Relaxed structures from a DFT study of Si2Cl6 adsorbed on Si-terminated HfSi(210) (axes b < c < a)

They can include metastable forms and reference structures, such as a clean host or a free molecule. Learned potentials proposed many of the starting structures, and made any amorphous part.

A slab (Cl6Hf24Si26), relaxed in rev-vdW-DF2 with the first 20 atoms held:
56
Lattice="11.48 0 0 -4.7718 9.3161 0 0 0 25" pbc="T T F"
Si 0.788 1.233 6
Si 4.815 4.577 6
Si -1.598 5.891 6
Si 2.429 9.235 6
Hf 9.566 1.217 6.156
Hf 3.223 2.393 6.156
Hf 7.18 5.875 6.156
Hf 0.837 7.051 6.156
Hf 6.514 2.595 6.669
Hf 0.172 3.771 6.669
Hf 4.129 7.253 6.669
Hf -2.214 8.428 6.669
Si 4.923 0.411 6.825
Si 8.95 3.754 6.825
Si 2.537 5.069 6.825
Si 6.564 8.412 6.825
Si 2.329 3.303 8.543
Si 7.395 4.618 8.543
Si -0.057 7.961 8.543
Si 5.009 9.276 8.543
Hf 4.695 4.621 8.742
Hf -1.655 5.771 8.746
Hf 2.307 9.281 8.749
Hf 0.736 1.121 8.759
Hf 4.029 1.346 9.22
Hf 9.184 2.477 9.237
Hf 1.645 6.016 9.194
Hf 6.8 7.144 9.248
Si -2.312 8.426 9.345
Si 6.459 2.528 9.395
Si 0.069 3.789 9.408
Si 4.08 7.19 9.379
Hf 2.249 3.361 11.167
Hf -0.133 8.039 11.167
Hf 5.019 9.205 11.185
Si -0.108 2.095 11.338
Si 4.925 3.333 11.278
Hf 7.378 4.491 11.276
Si -2.529 6.743 11.317
Si 2.588 8.021 11.323
Hf 1.589 0.088 11.622
Hf 4.373 5.908 11.745
Hf 6.728 1.271 11.783
Hf -0.783 4.782 11.909
Si 1.641 5.925 11.915
Si 3.937 1.24 11.996
Si 9.117 2.479 12
Si 6.689 7.228 12.044
Si 7.231 3.786 13.898
Cl -0.546 5.235 14.219
Cl 6.363 1.648 14.284
Cl 3.967 5.614 14.336
Si 5.775 4.961 15.379
Cl 8.592 3.517 15.492
Cl 6.679 6.738 15.903
Cl 5.005 4.07 17.063

A slab (Cl6Hf24Si26), relaxed in rev-vdW-DF2 with the first 20 atoms held:
56
Lattice="11.48 0 0 -4.7718 9.3161 0 0 0 25" pbc="T T F"
Si 0.788 1.233 6
Si 4.815 4.577 6
Si -1.598 5.891 6
Si 2.429 9.235 6
Hf 9.566 1.217 6.156
Hf 3.223 2.393 6.156
Hf 7.18 5.875 6.156
Hf 0.837 7.051 6.156
Hf 6.514 2.595 6.669
Hf 0.172 3.771 6.669
Hf 4.129 7.253 6.669
Hf -2.214 8.428 6.669
Si 4.923 0.411 6.825
Si 8.95 3.754 6.825
Si 2.537 5.069 6.825
Si 6.564 8.412 6.825
Si 2.329 3.303 8.543
Si 7.395 4.618 8.543
Si -0.057 7.961 8.543
Si 5.009 9.276 8.543
Hf 2.301 9.277 8.741
Hf 0.743 1.108 8.762
Hf 4.691 4.612 8.755
Hf -1.646 5.768 8.754
Hf 4.025 1.337 9.229
Hf 9.176 2.493 9.232
Hf 1.642 6.001 9.23
Hf 6.796 7.137 9.243
Si 4.07 7.186 9.341
Si -2.309 8.413 9.346
Si 6.455 2.519 9.414
Si 0.074 3.766 9.36
Hf 2.253 3.356 11.17
Hf 7.349 4.542 11.237
Hf -0.149 8.005 11.171
Hf 5.025 9.16 11.186
Si -0.095 2.074 11.324
Si 4.947 3.317 11.35
Si -2.524 6.727 11.34
Si 2.576 7.983 11.288
Hf 1.581 0.068 11.625
Hf 4.36 5.903 11.608
Hf -0.749 4.772 11.694
Hf 6.675 1.191 11.87
Si 9.052 2.463 11.935
Si 3.922 1.216 12.022
Si 1.643 5.892 12.038
Si 6.66 7.19 12.038
Si 9.034 3.239 14.089
Cl 6.734 1.039 14.273
Cl -0.88 4.745 14.332
Cl 7.347 4.444 14.396
Cl 5.176 9.18 14.919
Si 9.621 1.696 15.82
Cl -0.04 2.26 16.607
Cl 8.294 1.547 17.37

A slab (Cl6Hf24Si26), relaxed in rev-vdW-DF2 with the first 20 atoms held:
56
Lattice="11.48 0 0 -4.7718 9.3161 0 0 0 25" pbc="T T F"
Si 0.788 1.233 6
Si 4.815 4.577 6
Si -1.598 5.891 6
Si 2.429 9.235 6
Hf 9.566 1.217 6.156
Hf 3.223 2.393 6.156
Hf 7.18 5.875 6.156
Hf 0.837 7.051 6.156
Hf 6.514 2.595 6.669
Hf 0.172 3.771 6.669
Hf 4.129 7.253 6.669
Hf -2.214 8.428 6.669
Si 4.923 0.411 6.825
Si 8.95 3.754 6.825
Si 2.537 5.069 6.825
Si 6.564 8.412 6.825
Si 2.329 3.303 8.543
Si 7.395 4.618 8.543
Si -0.057 7.961 8.543
Si 5.009 9.276 8.543
Hf -1.643 5.766 8.745
Hf 2.298 9.277 8.748
Hf 0.744 1.107 8.756
Hf 4.687 4.617 8.755
Hf 4.036 1.345 9.22
Hf 9.174 2.487 9.248
Hf 1.641 6.005 9.206
Hf 6.788 7.144 9.248
Si 0.08 3.761 9.342
Si -2.303 8.42 9.35
Si 6.449 2.526 9.383
Si 4.069 7.186 9.382
Hf 2.218 3.364 11.22
Hf 7.374 4.532 11.18
Hf 4.992 9.196 11.186
Si -0.157 2.087 11.318
Si 4.941 3.336 11.311
Si -2.555 6.742 11.307
Hf -0.15 7.988 11.252
Si 2.58 7.996 11.305
Hf 1.535 0.065 11.611
Hf -0.804 4.756 11.607
Hf 6.771 1.273 11.728
Hf 4.347 5.886 11.748
Si 3.923 1.211 12.03
Si 1.595 5.877 11.95
Si 9.072 2.567 12.059
Si 6.655 7.213 12.055
Cl -0.063 8.012 13.911
Cl 1.819 3.312 14.191
Si 4.476 1.003 14.34
Cl 4.534 5.377 14.328
Cl 6.655 1.267 14.391
Si 3.816 3.37 14.976
Cl 3.671 0.517 16.235
Cl 3.589 3.87 16.976

A slab (Cl6Hf24Si26), relaxed in rev-vdW-DF2 with the first 20 atoms held:
56
Lattice="11.48 0 0 -4.7718 9.3161 0 0 0 25" pbc="T T F"
Si 0.788 1.233 6
Si 4.815 4.577 6
Si -1.598 5.891 6
Si 2.429 9.235 6
Hf 9.566 1.217 6.156
Hf 3.223 2.393 6.156
Hf 7.18 5.875 6.156
Hf 0.837 7.051 6.156
Hf 6.514 2.595 6.669
Hf 0.172 3.771 6.669
Hf 4.129 7.253 6.669
Hf -2.214 8.428 6.669
Si 4.923 0.411 6.825
Si 8.95 3.754 6.825
Si 2.537 5.069 6.825
Si 6.564 8.412 6.825
Si 2.329 3.303 8.543
Si 7.395 4.618 8.543
Si -0.057 7.961 8.543
Si 5.009 9.276 8.543
Hf 0.749 1.109 8.73
Hf 4.69 4.611 8.746
Hf -1.658 5.779 8.742
Hf 2.303 9.274 8.746
Hf 9.166 2.487 9.179
Hf 1.656 6.014 9.247
Hf 6.815 7.14 9.213
Hf 4.031 1.339 9.252
Si 4.083 7.187 9.35
Si 6.446 2.516 9.385
Si 0.067 3.808 9.36
Si -2.306 8.438 9.403
Si -0.131 2.143 11.094
Hf 2.252 3.358 11.194
Hf 7.376 4.496 11.229
Hf -0.112 8.033 11.193
Si 4.95 3.301 11.329
Si -2.507 6.743 11.3
Si 2.607 7.993 11.343
Hf 5.058 9.197 11.251
Hf 4.368 5.892 11.604
Hf 6.754 1.231 11.743
Hf 1.504 0.107 11.754
Hf -0.767 4.73 11.844
Si 9.079 2.518 11.897
Si 6.693 7.083 11.948
Si 1.659 5.88 12.044
Si 3.947 1.202 12.075
Cl 11.238 0.415 13.68
Si -0.835 3.293 14.168
Cl 7.025 4.409 14.164
Cl -1.323 5.549 14.32
Cl 7.137 1.11 14.416
Si 8.326 2.892 14.904
Cl 0.283 3.035 15.925
Cl 8.073 2.945 16.951

A slab (Cl6Hf24Si26), relaxed in rev-vdW-DF2 with the first 20 atoms held:
56
Lattice="11.48 0 0 -4.7718 9.3161 0 0 0 25" pbc="T T F"
Si 0.788 1.233 6
Si 4.815 4.577 6
Si -1.598 5.891 6
Si 2.429 9.235 6
Hf 9.566 1.217 6.156
Hf 3.223 2.393 6.156
Hf 7.18 5.875 6.156
Hf 0.837 7.051 6.156
Hf 6.514 2.595 6.669
Hf 0.172 3.771 6.669
Hf 4.129 7.253 6.669
Hf -2.214 8.428 6.669
Si 4.923 0.411 6.825
Si 8.95 3.754 6.825
Si 2.537 5.069 6.825
Si 6.564 8.412 6.825
Si 2.329 3.303 8.543
Si 7.395 4.618 8.543
Si -0.057 7.961 8.543
Si 5.009 9.276 8.543
Hf 4.696 4.617 8.738
Hf 2.307 9.269 8.747
Hf 0.742 1.123 8.757
Hf -1.659 5.773 8.769
Hf 4.04 1.335 9.229
Hf 9.192 2.485 9.216
Hf 1.641 5.992 9.239
Hf 6.799 7.138 9.234
Si -2.31 8.429 9.342
Si 6.468 2.519 9.381
Si 0.067 3.778 9.387
Si 4.082 7.174 9.391
Si 4.925 3.267 11.195
Hf 2.25 3.359 11.179
Hf 7.338 4.551 11.221
Hf -0.142 7.999 11.181
Hf 4.971 9.24 11.173
Si -0.128 2.108 11.347
Si 2.578 7.949 11.29
Si -2.535 6.761 11.362
Hf 1.631 0.145 11.611
Hf 4.421 5.865 11.742
Hf 6.753 1.22 11.784
Hf -0.813 4.765 11.766
Si 6.69 7.408 11.915
Si 9.063 2.556 11.952
Si 4.004 1.215 12.079
Si 1.641 5.872 12.072
Cl 6.15 5.117 13.625
Si 6.91 2.449 14.163
Cl 7.394 0.238 14.271
Cl -1.388 4.943 14.393
Si 8.983 3.228 15.21
Cl 10.455 1.781 15.335
Cl 5.548 2.539 15.758
Cl 8.655 3.94 17.114
